Relaxed structures from a DFT study of a vacancy of Si next to interstitial H in SiO2 (P3221)

They can include metastable forms, forms that only their symmetry keeps from distorting, and reference structures, such as a clean host or a free molecule. Many lattices were held, and may come from another functional. Learned potentials proposed many of the starting structures, and made any amorphous part.

A supercell with the defect (1 H, 96 O and 47 Si atoms, charge -2, net moment 1 μB), relaxed in HSE06:
144
Lattice="-12.2981 4.2602 0 -2.4596 -12.7805 0 7.3788 4.2602 10.8321" pbc="T T T"
O -2.441 -9.36 0.037
Si -3.627 -6.285 0.028
Si -6.046 -1.989 0.006
Si -8.556 -6.326 0.076
O -4.689 -10.23 0.379
O -7.046 -6.187 0.636
O -2.141 -6.094 0.625
O -11.912 -6.038 0.573
O -9.439 -1.772 0.603
O -4.591 -1.702 0.617
O -7.041 2.516 0.61
O -11.989 2.479 0.698
O -2.16 -11.591 1.107
O -2.155 -2.536 1.108
O -9.485 1.825 1.101
Si -3.308 -10.421 1.226
O -7.016 -2.494 1.199
O -11.923 -2.326 1.166
O -4.624 1.753 1.175
O -9.473 -6.765 1.313
O -4.58 -6.726 1.254
Si -11.025 -6.509 1.777
Si -1.085 -6.38 1.808
Si -8.492 -2.266 1.808
Si -3.562 -2.15 1.784
Si -10.91 2.034 1.806
Si -6.075 2.027 1.802
Si -6.055 -6.535 1.86
O -1.664 1.053 2.294
O -3.306 -9.398 2.506
O -9.037 -3.63 2.459
O -4.141 -3.474 2.498
O -11.33 0.623 2.467
O -6.622 0.666 2.471
O -11.42 -7.879 2.56
O -6.501 -7.877 2.636
O -1.392 -7.664 2.694
O -1.112 -5.127 2.826
O -3.378 -0.952 2.825
O -10.975 -5.346 2.934
O -6.037 -5.293 2.895
O -5.999 3.163 2.945
O 1.506 -1.176 3.019
O -8.456 -1.135 2.957
Si -2.466 0.277 3.405
Si -2.518 -8.469 3.505
Si -10.021 -4.246 3.591
Si -5.07 -4.204 3.587
Si -0.092 -4.14 3.573
Si -7.536 0.005 3.622
Si -7.535 -8.532 3.693
Si -9.869 4.222 3.688
O -3.573 -7.449 4.199
O -0.936 -2.914 4.168
O -3.554 1.168 4.243
O -8.474 -7.374 4.292
O -10.896 -3.068 4.258
O -6.008 -3.128 4.321
O -8.483 1.103 4.307
O 1.44 1.026 4.371
O -1.524 -0.396 4.571
O -1.749 -9.246 4.697
O -4.112 -4.917 4.666
O -9.109 -4.881 4.765
O 0.704 -4.868 4.773
O -6.603 -0.627 4.769
O -8.925 3.578 4.86
O -4.312 3.55 4.933
Si -3.646 -6.306 5.33
Si -1.141 -1.774 5.293
Si -8.572 -6.241 5.431
Si 1.272 -6.226 5.426
Si 1.258 2.218 5.422
Si -6.13 -2 5.466
Si -8.577 2.147 5.536
Si -3.745 2.143 5.502
O -2.185 -6.099 5.97
O -7.135 -5.95 6.089
O -9.61 -1.68 6.13
O 0.222 -1.556 6.129
O 2.685 2.519 6.121
O -4.727 -1.701 6.166
O -2.314 2.432 6.193
O -2.236 -2.321 6.334
O -7.223 2.135 6.402
O -4.675 -6.758 6.481
O 2.56 -2.582 6.54
O 0.259 -6.757 6.568
O -7.193 -2.512 6.551
O -4.734 1.517 6.634
O 0.221 1.771 6.572
O -7.134 6.01 6.564
Si -1.217 -6.547 7.173
Si -6.077 -6.441 7.215
Si -3.603 -2.251 7.185
Si 1.169 -2.224 7.245
Si 3.716 1.967 7.23
Si -8.598 -2.23 7.276
Si -1.21 1.976 7.269
Si -6.093 1.743 7.504
O -3.965 -3.72 7.723
O -1.692 -7.941 7.828
O 0.554 -3.587 7.836
O -4.14 4.94 7.829
O 3.137 -7.887 7.86
O 3.216 0.568 7.863
O -1.609 0.588 7.968
O -1.244 -5.406 8.309
O 3.813 -5.399 8.434
O -5.925 -5.326 8.351
O -3.434 -1.197 8.392
O 3.816 3.043 8.418
O -5.907 3.063 8.427
O -1.116 3.119 8.405
O 1.365 -1.176 8.458
O -6.446 0.474 8.457
Si 2.265 -8.561 9.037
Si -0.324 -4.279 8.999
Si -4.99 -4.112 8.969
Si -4.996 4.254 9.004
Si -0.155 4.251 9.017
Si -2.568 -0.058 9.099
Si 2.313 -0.029 9.066
Si 4.661 -4.442 9.437
O -5.726 -2.865 9.535
O -1.057 5.414 9.647
O 1.237 -7.499 9.67
O -1.229 -3.164 9.721
O 3.717 -3.111 9.681
O -3.509 1.102 9.713
O 1.391 1.134 9.694
O -5.936 5.365 9.691
O 0.614 -4.97 10.099
O -4.038 -4.839 10.093
O 5.715 3.603 10.149
O -3.97 3.666 10.103
O 3.252 -0.614 10.239
O 0.778 3.628 10.177
O -1.632 -0.652 10.275
H -5.086 -2.267 10.631
Si 1.223 -6.308 10.766
Si -3.53 2.288 10.806
Si 6.264 2.251 10.826
Si -1.114 6.582 10.764
